Relaxed structures from a DFT study of an adlayer of CH3 on Ru(0001)

They can include metastable forms and reference structures, such as a clean host or a free molecule. Learned potentials proposed many of the starting structures, and made any amorphous part.

A slab (C9H27Ru64), relaxed in rev-vdW-DF2 with the first 32 atoms held:
100
Lattice="10.8425 0 0 -5.4212 9.3898 0 0 0 22.5" pbc="T T F"
Ru 0 1.565 6
Ru 2.711 1.565 6
Ru 5.421 1.565 6
Ru 8.132 1.565 6
Ru -1.355 3.912 6
Ru 1.355 3.912 6
Ru 4.066 3.912 6
Ru 6.777 3.912 6
Ru -2.711 6.26 6
Ru 0 6.26 6
Ru 2.711 6.26 6
Ru 5.421 6.26 6
Ru -4.066 8.607 6
Ru -1.355 8.607 6
Ru 1.355 8.607 6
Ru 4.066 8.607 6
Ru 1.355 0.783 8.138
Ru 4.066 0.783 8.138
Ru 6.777 0.783 8.138
Ru 9.487 0.783 8.138
Ru 0 3.13 8.138
Ru 2.711 3.13 8.138
Ru 5.421 3.13 8.138
Ru 8.132 3.13 8.138
Ru -1.355 5.477 8.138
Ru 1.355 5.477 8.138
Ru 4.066 5.477 8.138
Ru 6.777 5.477 8.138
Ru -2.711 7.825 8.138
Ru 0 7.825 8.138
Ru 2.711 7.825 8.138
Ru 5.421 7.825 8.138
Ru -0.001 1.547 10.242
Ru -4.073 8.596 10.247
Ru 2.73 1.546 10.268
Ru 5.43 1.536 10.256
Ru 8.122 1.557 10.281
Ru -1.349 3.933 10.258
Ru 1.369 3.936 10.27
Ru 4.065 3.91 10.258
Ru 6.781 3.902 10.253
Ru -2.702 6.257 10.264
Ru 0.013 6.268 10.252
Ru 2.707 6.258 10.267
Ru 5.414 6.286 10.287
Ru -1.331 8.593 10.267
Ru 1.346 8.604 10.272
Ru 4.078 8.601 10.255
Ru 1.306 0.802 12.302
Ru 9.527 0.822 12.318
Ru 0.016 3.097 12.285
Ru 2.711 3.076 12.309
Ru 5.429 3.155 12.284
Ru 8.168 3.161 12.315
Ru -1.385 5.428 12.343
Ru 4.086 5.426 12.319
Ru 6.741 5.454 12.289
Ru -2.759 7.83 12.311
Ru 2.755 7.833 12.322
Ru 4.047 0.816 12.351
Ru 6.79 0.804 12.388
Ru 1.376 5.448 12.383
Ru -0.035 7.811 12.405
Ru 5.415 7.812 12.578
C -0.016 1.727 14.096
C 5.299 4.536 14.086
C -2.03 4.551 14.237
H -2.863 7.827 14.236
H 2.881 7.865 14.235
C 3.513 1.59 14.295
C -4.015 7.809 14.264
C 4.036 7.826 14.267
H 2.989 2.575 14.429
H 8.316 3.539 14.36
C 7.008 1.064 14.516
H 0.06 2.778 14.465
H 5.352 3.494 14.476
H 4.359 4.949 14.516
C 1.597 5.163 14.51
C -0.281 7.745 14.542
H 0.841 1.203 14.559
H 9.9 1.324 14.553
H 6.139 5.074 14.559
H 2.876 0.851 14.805
H 2.015 4.195 14.824
H -1.095 4.449 14.805
H -2.69 5.249 14.772
H 7.953 0.655 14.899
H 4.455 1.69 14.852
H 6.939 2.109 14.853
H 2.23 5.952 14.936
H -0.831 6.855 14.874
H 4.228 6.932 14.878
H 6.623 6.918 14.876
H -0.803 8.637 14.908
H -4.246 8.69 14.881
H 4.274 8.71 14.876
H 6.189 0.5 14.975
H 0.6 5.261 14.959
H 0.726 7.713 14.979

A slab (C9H27Ru64), relaxed in rev-vdW-DF2 with the first 32 atoms held:
100
Lattice="10.8425 0 0 -5.4212 9.3898 0 0 0 22.5" pbc="T T F"
Ru 0 1.565 6
Ru 2.711 1.565 6
Ru 5.421 1.565 6
Ru 8.132 1.565 6
Ru -1.355 3.912 6
Ru 1.355 3.912 6
Ru 4.066 3.912 6
Ru 6.777 3.912 6
Ru -2.711 6.26 6
Ru 0 6.26 6
Ru 2.711 6.26 6
Ru 5.421 6.26 6
Ru -4.066 8.607 6
Ru -1.355 8.607 6
Ru 1.355 8.607 6
Ru 4.066 8.607 6
Ru 1.355 0.783 8.138
Ru 4.066 0.783 8.138
Ru 6.777 0.783 8.138
Ru 9.487 0.783 8.138
Ru 0 3.13 8.138
Ru 2.711 3.13 8.138
Ru 5.421 3.13 8.138
Ru 8.132 3.13 8.138
Ru -1.355 5.477 8.138
Ru 1.355 5.477 8.138
Ru 4.066 5.477 8.138
Ru 6.777 5.477 8.138
Ru -2.711 7.825 8.138
Ru 0 7.825 8.138
Ru 2.711 7.825 8.138
Ru 5.421 7.825 8.138
Ru 8.119 1.566 10.242
Ru 6.765 3.908 10.244
Ru 0.031 1.558 10.269
Ru 2.71 1.557 10.267
Ru 5.424 1.569 10.254
Ru -1.358 3.931 10.269
Ru 1.356 3.905 10.257
Ru 4.091 3.887 10.289
Ru -2.707 6.279 10.266
Ru -0.019 6.276 10.256
Ru 2.71 6.263 10.254
Ru 5.425 6.261 10.264
Ru -4.048 8.607 10.253
Ru -1.357 8.594 10.275
Ru 1.348 8.593 10.28
Ru 4.09 8.595 10.259
Ru 4.094 0.816 12.323
Ru 6.831 0.793 12.319
Ru 9.468 0.812 12.285
Ru 8.121 3.074 12.296
Ru -0.042 3.153 12.311
Ru 2.682 3.169 12.316
Ru 6.757 5.43 12.313
Ru 1.382 5.469 12.283
Ru 4.03 5.453 12.293
Ru 2.757 7.84 12.317
Ru 5.367 7.818 12.344
Ru 1.345 0.812 12.382
Ru -1.335 5.441 12.353
Ru -2.738 7.796 12.403
Ru 0.027 7.821 12.39
Ru 5.415 3.126 12.58
C 8.265 1.464 14.097
C 2.521 4.676 14.082
H 4.195 0.909 14.237
H 6.698 5.341 14.237
C 4.287 7.709 14.238
C 4.733 1.931 14.271
C 6.112 4.35 14.268
C -0.927 4.592 14.295
H -0.346 3.638 14.426
H 3.162 7.778 14.36
H 9.214 1.009 14.468
C 1.211 1.149 14.509
H 2.411 3.655 14.512
H 1.644 5.242 14.472
C -2.922 7.621 14.541
C 0.355 7.883 14.518
H 7.454 0.863 14.557
H 8.236 2.47 14.554
H 3.406 5.138 14.556
H 0.604 2.012 14.822
H -1.888 4.416 14.804
H 4.566 6.79 14.775
H 4.66 8.572 14.806
H 2.215 1.278 14.933
H 5.617 1.698 14.882
H 4.052 2.542 14.879
H 6.762 3.713 14.884
H 5.237 4.614 14.879
H -0.362 5.349 14.856
H -2.414 6.72 14.908
H 1.234 7.313 14.855
H -3.968 7.594 14.872
H 0.46 8.908 14.902
H 0.775 0.25 14.961
H -0.537 7.444 14.977
H -2.442 8.507 14.978

A slab (C10H30Ru64), relaxed in rev-vdW-DF2 with the first 32 atoms held:
104
Lattice="10.8425 0 0 -5.4212 9.3898 0 0 0 22.5" pbc="T T F"
Ru 0 1.565 6
Ru 2.711 1.565 6
Ru 5.421 1.565 6
Ru 8.132 1.565 6
Ru -1.355 3.912 6
Ru 1.355 3.912 6
Ru 4.066 3.912 6
Ru 6.777 3.912 6
Ru -2.711 6.26 6
Ru 0 6.26 6
Ru 2.711 6.26 6
Ru 5.421 6.26 6
Ru -4.066 8.607 6
Ru -1.355 8.607 6
Ru 1.355 8.607 6
Ru 4.066 8.607 6
Ru 1.355 0.783 8.138
Ru 4.066 0.783 8.138
Ru 6.777 0.783 8.138
Ru 9.487 0.783 8.138
Ru 0 3.13 8.138
Ru 2.711 3.13 8.138
Ru 5.421 3.13 8.138
Ru 8.132 3.13 8.138
Ru -1.355 5.477 8.138
Ru 1.355 5.477 8.138
Ru 4.066 5.477 8.138
Ru 6.777 5.477 8.138
Ru -2.711 7.825 8.138
Ru 0 7.825 8.138
Ru 2.711 7.825 8.138
Ru 5.421 7.825 8.138
Ru 5.417 1.575 10.235
Ru 2.704 6.256 10.226
Ru 2.706 1.549 10.276
Ru 0.018 1.557 10.259
Ru 8.118 1.588 10.257
Ru -1.365 3.902 10.265
Ru 1.365 3.932 10.29
Ru 4.088 3.89 10.299
Ru 6.775 3.899 10.26
Ru -2.715 6.272 10.273
Ru 0.007 6.27 10.254
Ru 5.43 6.263 10.272
Ru -4.062 8.595 10.251
Ru -1.355 8.591 10.278
Ru 1.341 8.58 10.266
Ru 4.092 8.596 10.257
Ru 4.109 0.808 12.311
Ru 6.816 0.767 12.29
Ru 9.46 0.752 12.283
Ru -0.011 3.121 12.289
Ru 2.709 3.089 12.302
Ru 6.757 5.43 12.324
Ru -1.336 5.486 12.296
Ru 4.006 5.498 12.28
Ru 2.709 7.876 12.285
Ru 1.34 0.819 12.353
Ru 8.171 3.102 12.385
Ru -2.72 7.832 12.394
Ru 0.023 7.829 12.402
Ru 5.405 7.796 12.39
Ru 1.34 5.416 12.494
Ru 5.4 3.158 12.57
C 8.15 0.029 13.973
C -0.024 4.86 14.065
H 4.141 0.966 14.228
H -1.113 5.231 14.175
C 2.674 5.294 14.193
H 6.711 5.284 14.235
H 3.768 5.573 14.19
C 4.679 1.98 14.253
C 5.965 4.402 14.263
H 7.267 0.539 14.419
H 9.053 0.519 14.406
C 1.379 1.509 14.401
H -0.066 3.781 14.351
H 2.721 8.398 14.402
C 8.504 2.941 14.517
C 5.111 7.66 14.527
C -2.711 7.878 14.538
C 0.243 7.854 14.542
H 1.749 2.527 14.624
H 2.626 4.33 14.726
H -1.394 2.461 14.808
H 3.986 2.596 14.846
H 5.114 4.8 14.821
H 2.055 0.81 14.909
H 0.38 1.43 14.857
H 5.561 1.767 14.875
H 6.492 3.716 14.926
H 0.421 5.353 14.939
H 2.281 6.07 14.868
H -2.526 6.87 14.941
H 4.112 7.37 14.867
H 1.224 7.52 14.895
H -3.665 8.23 14.912
H -1.933 8.547 14.908
H 5.324 8.656 14.939
H 0.079 8.864 14.942
H 7.7 2.348 14.973
H 8.491 3.941 14.969
H 5.815 6.942 14.956
H -0.506 7.194 14.979

A slab (C10H30Ru64), relaxed in rev-vdW-DF2 with the first 32 atoms held:
104
Lattice="10.8425 0 0 -5.4212 9.3898 0 0 0 22.5" pbc="T T F"
Ru 0 1.565 6
Ru 2.711 1.565 6
Ru 5.421 1.565 6
Ru 8.132 1.565 6
Ru -1.355 3.912 6
Ru 1.355 3.912 6
Ru 4.066 3.912 6
Ru 6.777 3.912 6
Ru -2.711 6.26 6
Ru 0 6.26 6
Ru 2.711 6.26 6
Ru 5.421 6.26 6
Ru -4.066 8.607 6
Ru -1.355 8.607 6
Ru 1.355 8.607 6
Ru 4.066 8.607 6
Ru 1.355 0.783 8.138
Ru 4.066 0.783 8.138
Ru 6.777 0.783 8.138
Ru 9.487 0.783 8.138
Ru 0 3.13 8.138
Ru 2.711 3.13 8.138
Ru 5.421 3.13 8.138
Ru 8.132 3.13 8.138
Ru -1.355 5.477 8.138
Ru 1.355 5.477 8.138
Ru 4.066 5.477 8.138
Ru 6.777 5.477 8.138
Ru -2.711 7.825 8.138
Ru 0 7.825 8.138
Ru 2.711 7.825 8.138
Ru 5.421 7.825 8.138
Ru 0.017 6.262 10.226
Ru 5.44 6.262 10.22
Ru 8.136 1.544 10.259
Ru 0.02 1.562 10.282
Ru 2.699 1.556 10.269
Ru 5.447 1.561 10.253
Ru -1.334 3.901 10.258
Ru 1.355 3.889 10.255
Ru 4.067 3.906 10.274
Ru 6.766 3.914 10.259
Ru -2.725 6.263 10.274
Ru 2.717 6.263 10.266
Ru -4.042 8.61 10.27
Ru -1.353 8.598 10.263
Ru 1.374 8.63 10.281
Ru 4.061 8.611 10.269
Ru 4.119 0.772 12.298
Ru 9.45 0.773 12.331
Ru 5.404 3.126 12.298
Ru 8.116 3.17 12.277
Ru -1.306 5.499 12.276
Ru 1.337 5.477 12.299
Ru 4.097 5.474 12.279
Ru 0.015 7.773 12.302
Ru 5.45 7.806 12.291
Ru 1.374 0.79 12.401
Ru -0.022 3.137 12.395
Ru 2.749 3.148 12.355
Ru -2.676 7.807 12.404
Ru 2.72 7.762 12.388
Ru 6.787 5.443 12.482
Ru 6.791 0.776 12.569
C 0.053 6.257 13.984
C 5.575 6.341 14.023
H 5.333 7.469 14.147
H 9.291 0.735 14.244
H 4.255 0.843 14.219
C 5.404 0.835 14.247
H 8.094 3.415 14.196
C 7.328 4.247 14.202
C 8.151 0.917 14.267
H 4.617 5.82 14.29
C 3.332 3.442 14.416
H 0.917 5.702 14.418
H -0.849 5.751 14.379
C 1.379 0.786 14.536
C -0.281 3.308 14.539
H 0.052 7.264 14.453
C 2.764 7.383 14.531
H 4.407 3.566 14.639
C -2.555 7.633 14.553
H 6.454 3.833 14.732
H 5.625 1.738 14.837
H 8.045 1.856 14.816
H 2.816 4.314 14.845
H 2.829 6.326 14.82
H 0.602 0.106 14.921
H 7.832 0.118 14.935
H 2.349 0.455 14.91
H 1.19 1.78 14.92
H 2.995 2.542 14.944
H -1.006 4.055 14.874
H 7.822 4.963 14.876
H 6.199 6.203 14.917
H -2.329 6.623 14.905
H 0.202 9.346 14.873
H -0.584 2.351 14.971
H 0.697 3.588 14.954
H 1.844 7.776 14.981
H -3.513 7.926 14.985
H 3.617 7.905 14.984
H -1.783 8.302 14.956

A slab (C10H30Ru64), relaxed in rev-vdW-DF2 with the first 32 atoms held:
104
Lattice="10.8425 0 0 -5.4212 9.3898 0 0 0 22.5" pbc="T T F"
Ru 0 1.565 6
Ru 2.711 1.565 6
Ru 5.421 1.565 6
Ru 8.132 1.565 6
Ru -1.355 3.912 6
Ru 1.355 3.912 6
Ru 4.066 3.912 6
Ru 6.777 3.912 6
Ru -2.711 6.26 6
Ru 0 6.26 6
Ru 2.711 6.26 6
Ru 5.421 6.26 6
Ru -4.066 8.607 6
Ru -1.355 8.607 6
Ru 1.355 8.607 6
Ru 4.066 8.607 6
Ru 1.355 0.783 8.138
Ru 4.066 0.783 8.138
Ru 6.777 0.783 8.138
Ru 9.487 0.783 8.138
Ru 0 3.13 8.138
Ru 2.711 3.13 8.138
Ru 5.421 3.13 8.138
Ru 8.132 3.13 8.138
Ru -1.355 5.477 8.138
Ru 1.355 5.477 8.138
Ru 4.066 5.477 8.138
Ru 6.777 5.477 8.138
Ru -2.711 7.825 8.138
Ru 0 7.825 8.138
Ru 2.711 7.825 8.138
Ru 5.421 7.825 8.138
Ru 2.704 1.559 10.238
Ru 6.765 3.916 10.25
Ru 0 6.269 10.228
Ru 0.026 1.562 10.278
Ru 5.418 1.565 10.273
Ru 8.126 1.559 10.25
Ru -1.345 3.905 10.263
Ru 1.345 3.893 10.255
Ru 4.085 3.904 10.255
Ru -2.716 6.253 10.272
Ru 2.698 6.291 10.259
Ru 5.432 6.251 10.25
Ru -4.058 8.629 10.283
Ru -1.337 8.595 10.325
Ru 1.341 8.595 10.278
Ru 4.055 8.607 10.259
Ru 3.999 0.813 12.311
Ru 6.801 0.792 12.33
Ru 9.444 0.816 12.3
Ru 8.125 3.128 12.297
Ru 2.694 3.198 12.289
Ru -1.317 5.496 12.294
Ru 1.387 5.471 12.287
Ru 4.042 5.461 12.285
Ru 6.774 5.504 12.344
Ru -2.718 7.782 12.317
Ru 5.406 7.846 12.284
Ru -0.006 3.136 12.399
Ru 5.436 3.153 12.396
Ru 2.728 7.826 12.399
Ru 1.329 0.698 12.572
Ru -0.057 7.86 12.592
C 8.214 1.637 14.028
C 2.755 4.694 13.989
C 2.649 1.102 14.245
H 3.67 1.569 14.155
H -1.107 5.466 14.172
C -0.654 6.527 14.221
H 5.191 8.069 14.151
C -4.971 8.99 14.23
H 8.219 2.724 14.325
H 3.656 5.268 14.333
H 5.619 0.771 14.377
H 1.89 5.246 14.416
C 7.014 5.985 14.417
C 0.044 9.069 14.411
H 9.152 1.243 14.465
H 2.812 3.729 14.528
H 7.392 1.179 14.592
C -0.05 3.203 14.567
C 5.462 3.253 14.566
H -3.275 6.913 14.643
C 2.901 7.703 14.553
H 10.657 0.27 14.825
H 2.09 1.861 14.812
H 0.256 6.344 14.812
H 2.772 0.225 14.891
H -0.999 3.607 14.946
H 5.157 4.246 14.909
H 7.567 5.156 14.883
H 6.029 6.079 14.895
H -1.369 7.049 14.868
H 3.783 7.149 14.903
H -4.176 8.625 14.887
H 0.066 2.195 14.986
H 6.466 3.086 14.97
H 0.747 3.824 14.99
H 2.028 7.191 14.976
H 0.857 8.637 14.999
H 2.954 8.707 14.994
H -0.888 8.927 14.967
H 4.795 2.528 15.056

A slab (C12H36Ru64), relaxed in rev-vdW-DF2 with the first 32 atoms held:
112
Lattice="10.8425 0 0 -5.4212 9.3898 0 0 0 22.5" pbc="T T F"
Ru 0 1.565 6
Ru 2.711 1.565 6
Ru 5.421 1.565 6
Ru 8.132 1.565 6
Ru -1.355 3.912 6
Ru 1.355 3.912 6
Ru 4.066 3.912 6
Ru 6.777 3.912 6
Ru -2.711 6.26 6
Ru 0 6.26 6
Ru 2.711 6.26 6
Ru 5.421 6.26 6
Ru -4.066 8.607 6
Ru -1.355 8.607 6
Ru 1.355 8.607 6
Ru 4.066 8.607 6
Ru 1.355 0.783 8.138
Ru 4.066 0.783 8.138
Ru 6.777 0.783 8.138
Ru 9.487 0.783 8.138
Ru 0 3.13 8.138
Ru 2.711 3.13 8.138
Ru 5.421 3.13 8.138
Ru 8.132 3.13 8.138
Ru -1.355 5.477 8.138
Ru 1.355 5.477 8.138
Ru 4.066 5.477 8.138
Ru 6.777 5.477 8.138
Ru -2.711 7.825 8.138
Ru 0 7.825 8.138
Ru 2.711 7.825 8.138
Ru 5.421 7.825 8.138
Ru 2.708 1.549 10.224
Ru 8.13 1.549 10.224
Ru 0.016 6.245 10.223
Ru 5.437 6.245 10.223
Ru 0.029 1.56 10.292
Ru 5.45 1.56 10.292
Ru -1.333 3.909 10.265
Ru 1.332 3.923 10.284
Ru 4.089 3.909 10.265
Ru 6.753 3.923 10.284
Ru -2.732 6.256 10.292
Ru 2.689 6.256 10.292
Ru -4.036 8.616 10.285
Ru -1.367 8.606 10.265
Ru 1.385 8.616 10.285
Ru 4.054 8.606 10.265
Ru 4.029 0.782 12.277
Ru 9.45 0.782 12.277
Ru 2.674 3.088 12.252
Ru 8.095 3.089 12.252
Ru -1.316 5.477 12.271
Ru 4.105 5.477 12.271
Ru 0.035 7.78 12.253
Ru 5.456 7.78 12.253
Ru -0.031 3.137 12.412
Ru 5.39 3.137 12.412
Ru -2.67 7.835 12.411
Ru 2.751 7.835 12.412
Ru 1.266 0.74 12.532
Ru 6.687 0.74 12.532
Ru 1.442 5.437 12.534
Ru 6.863 5.437 12.534
C 2.593 1.569 13.992
C 8.014 1.568 13.993
C 0.119 6.265 13.997
C 5.54 6.265 13.996
H 2.668 2.685 14.138
H 8.089 2.685 14.138
H 0.031 7.382 14.137
H 5.453 7.382 14.137
H 3.641 1.201 14.162
H 9.062 1.2 14.162
H -0.925 5.888 14.165
H 4.497 5.888 14.165
C 0.276 0.202 14.415
C 5.697 0.202 14.415
H -2.034 4.358 14.405
H 3.388 4.358 14.405
C 2.434 4.893 14.414
C 7.856 4.893 14.414
H -0.679 9.06 14.408
H 4.743 9.059 14.408
C -0.158 3.224 14.576
C 5.263 3.224 14.576
C -2.553 7.919 14.575
C 2.868 7.919 14.575
H 2.118 1.295 14.946
H 7.539 1.294 14.946
H 0.122 1.11 14.995
H 5.544 1.11 14.995
H -0.997 2.661 14.999
H 4.424 2.662 14.999
H 0.755 2.792 14.993
H 6.176 2.792 14.993
H -0.236 4.234 14.981
H 5.185 4.235 14.98
H 1.733 4.273 14.971
H 7.154 4.272 14.971
H -2.829 5.802 14.992
H 2.593 5.803 14.991
H 0.597 6.001 14.952
H 6.018 6.001 14.952
H -1.716 7.354 14.996
H 3.705 7.354 14.997
H -3.467 7.487 14.992
H 1.954 7.487 14.992
H -2.473 8.928 14.983
H 2.948 8.928 14.983
H -4.444 8.967 14.968
H 0.977 8.966 14.967

A slab (C12H36Ru64), relaxed in rev-vdW-DF2 with the first 32 atoms held:
112
Lattice="10.8425 0 0 -5.4212 9.3898 0 0 0 22.5" pbc="T T F"
Ru 0 1.565 6
Ru 2.711 1.565 6
Ru 5.421 1.565 6
Ru 8.132 1.565 6
Ru -1.355 3.912 6
Ru 1.355 3.912 6
Ru 4.066 3.912 6
Ru 6.777 3.912 6
Ru -2.711 6.26 6
Ru 0 6.26 6
Ru 2.711 6.26 6
Ru 5.421 6.26 6
Ru -4.066 8.607 6
Ru -1.355 8.607 6
Ru 1.355 8.607 6
Ru 4.066 8.607 6
Ru 1.355 0.783 8.138
Ru 4.066 0.783 8.138
Ru 6.777 0.783 8.138
Ru 9.487 0.783 8.138
Ru 0 3.13 8.138
Ru 2.711 3.13 8.138
Ru 5.421 3.13 8.138
Ru 8.132 3.13 8.138
Ru -1.355 5.477 8.138
Ru 1.355 5.477 8.138
Ru 4.066 5.477 8.138
Ru 6.777 5.477 8.138
Ru -2.711 7.825 8.138
Ru 0 7.825 8.138
Ru 2.711 7.825 8.138
Ru 5.421 7.825 8.138
Ru 2.71 1.547 10.216
Ru 8.128 1.547 10.213
Ru 0.006 6.248 10.217
Ru 0.03 1.561 10.288
Ru 5.45 1.554 10.289
Ru -1.334 3.934 10.291
Ru 1.322 3.929 10.287
Ru 4.08 3.907 10.258
Ru 6.755 3.903 10.256
Ru -2.697 6.247 10.295
Ru 5.43 6.249 10.259
Ru 2.692 6.255 10.288
Ru -4.043 8.622 10.284
Ru -1.372 8.599 10.262
Ru 1.38 8.618 10.283
Ru 4.053 8.602 10.261
Ru 2.673 3.078 12.243
Ru 8.093 3.07 12.242
Ru 4.027 0.771 12.271
Ru 9.443 0.785 12.264
Ru 4.066 5.474 12.297
Ru 6.749 5.486 12.336
Ru 0.013 7.772 12.252
Ru 5.434 7.797 12.278
Ru -0.014 3.127 12.42
Ru 5.406 3.147 12.395
Ru -2.682 7.83 12.411
Ru 2.745 7.841 12.412
Ru 1.271 0.738 12.536
Ru 6.681 0.727 12.547
Ru -1.446 5.409 12.451
Ru 1.436 5.435 12.493
C 2.649 1.563 13.98
C 8.052 1.563 13.977
C 0.182 6.278 13.981
C 5.531 6.337 14.028
H 9.094 1.164 14.143
H 2.745 2.677 14.134
H 8.182 2.675 14.119
H 0.096 7.399 14.119
H 3.698 1.191 14.151
H -0.846 5.895 14.217
H 3.503 4.41 14.299
H 7.29 4.394 14.328
C -2.568 4.875 14.329
C 2.527 4.914 14.328
H 5.504 7.403 14.318
C 0.311 0.184 14.426
C 5.721 0.222 14.448
H 4.597 5.914 14.412
H 4.78 9.04 14.422
H -0.647 9.068 14.45
C -0.023 3.195 14.579
C 5.383 3.282 14.574
H 6.33 5.93 14.65
C -2.523 7.911 14.575
C 2.874 7.934 14.573
H 2.17 1.28 14.928
H 7.578 1.308 14.936
H -1.906 4.192 14.858
H 1.868 4.243 14.879
H -2.651 5.778 14.933
H 2.65 5.813 14.93
H 0.694 6.018 14.921
H 0.147 1.094 15
H 5.559 1.143 15.009
H -0.87 2.646 15.008
H 0.881 2.738 14.986
H 4.544 2.722 15.005
H 6.298 2.853 14.996
H -0.065 4.208 14.981
H 5.309 4.291 14.987
H -3.408 7.439 15.014
H -1.65 7.395 14.986
H 3.712 7.373 14.992
H 1.963 7.502 14.997
H -2.483 8.925 14.976
H 2.955 8.942 14.982
H -4.402 8.962 14.984
H 1.009 9.006 15.012

A slab (C12H36Ru64), relaxed in rev-vdW-DF2 with the first 32 atoms held:
112
Lattice="10.8425 0 0 -5.4212 9.3898 0 0 0 22.5" pbc="T T F"
Ru 0 1.565 6
Ru 2.711 1.565 6
Ru 5.421 1.565 6
Ru 8.132 1.565 6
Ru -1.355 3.912 6
Ru 1.355 3.912 6
Ru 4.066 3.912 6
Ru 6.777 3.912 6
Ru -2.711 6.26 6
Ru 0 6.26 6
Ru 2.711 6.26 6
Ru 5.421 6.26 6
Ru -4.066 8.607 6
Ru -1.355 8.607 6
Ru 1.355 8.607 6
Ru 4.066 8.607 6
Ru 1.355 0.783 8.138
Ru 4.066 0.783 8.138
Ru 6.777 0.783 8.138
Ru 9.487 0.783 8.138
Ru 0 3.13 8.138
Ru 2.711 3.13 8.138
Ru 5.421 3.13 8.138
Ru 8.132 3.13 8.138
Ru -1.355 5.477 8.138
Ru 1.355 5.477 8.138
Ru 4.066 5.477 8.138
Ru 6.777 5.477 8.138
Ru -2.711 7.825 8.138
Ru 0 7.825 8.138
Ru 2.711 7.825 8.138
Ru 5.421 7.825 8.138
Ru 1.362 3.92 10.22
Ru 6.755 3.921 10.236
Ru -1.377 8.616 10.236
Ru 4.072 8.615 10.22
Ru 0.003 1.546 10.283
Ru 8.114 1.539 10.254
Ru 2.717 1.551 10.274
Ru 5.43 1.587 10.299
Ru -1.341 3.937 10.252
Ru 4.101 3.924 10.292
Ru -0.018 6.234 10.254
Ru 2.714 6.242 10.283
Ru 5.428 6.246 10.274
Ru -2.702 6.282 10.299
Ru -4.031 8.619 10.292
Ru 1.37 8.632 10.252
Ru 8.129 3.088 12.231
Ru -0.003 7.783 12.231
Ru 4.059 0.721 12.313
Ru 0.008 3.162 12.258
Ru 2.694 3.192 12.263
Ru 6.769 5.416 12.313
Ru 2.719 7.857 12.259
Ru 5.405 7.887 12.263
Ru 6.769 0.752 12.409
Ru 1.369 0.856 12.415
Ru -1.363 5.447 12.409
Ru 4.08 5.551 12.415
Ru 9.491 0.836 12.459
Ru 1.359 5.531 12.459
Ru 5.356 3.139 12.65
Ru -2.776 7.834 12.65
H 4.528 0.127 14.086
C 9.218 2.265 14.059
H 8.376 3.016 14.12
H 2.498 3.383 14.137
C 1.643 4.124 14.071
H 7.239 4.822 14.086
C 1.086 6.96 14.059
H 0.242 7.708 14.119
H 5.209 8.079 14.137
C 4.354 8.819 14.071
C 6.38 4.102 14.263
C -1.752 8.797 14.263
H -0.772 2.868 14.39
H 0.785 3.54 14.417
H 1.938 7.564 14.389
H 3.496 8.235 14.417
H 3.657 1.797 14.47
C 4.486 2.497 14.538
H 6.368 6.491 14.471
C -3.646 7.191 14.538
C 6.848 0.584 14.573
C 1.261 1.166 14.562
C -1.284 5.28 14.573
C 3.972 5.861 14.562
H 7.701 0.005 14.93
H 10.047 0.087 14.904
H 8.955 1.614 14.899
H 0.402 1.732 14.918
H 6.881 3.327 14.856
H 5.701 4.611 14.943
H -0.431 4.7 14.929
H 1.916 4.781 14.904
H 0.825 6.308 14.899
H 3.113 6.427 14.918
H -1.252 8.022 14.856
H -2.431 9.306 14.943
H 5.962 0.139 15.041
H 1.177 0.181 15.022
H 6.961 1.586 14.994
H 2.14 1.651 14.992
H -2.17 4.835 15.041
H 3.888 4.877 15.022
H -1.17 6.281 14.994
H 4.851 6.346 14.992
H 5.256 2.027 15.147
H 4.122 3.357 15.105
H -2.875 6.722 15.147
H -4.01 8.052 15.105
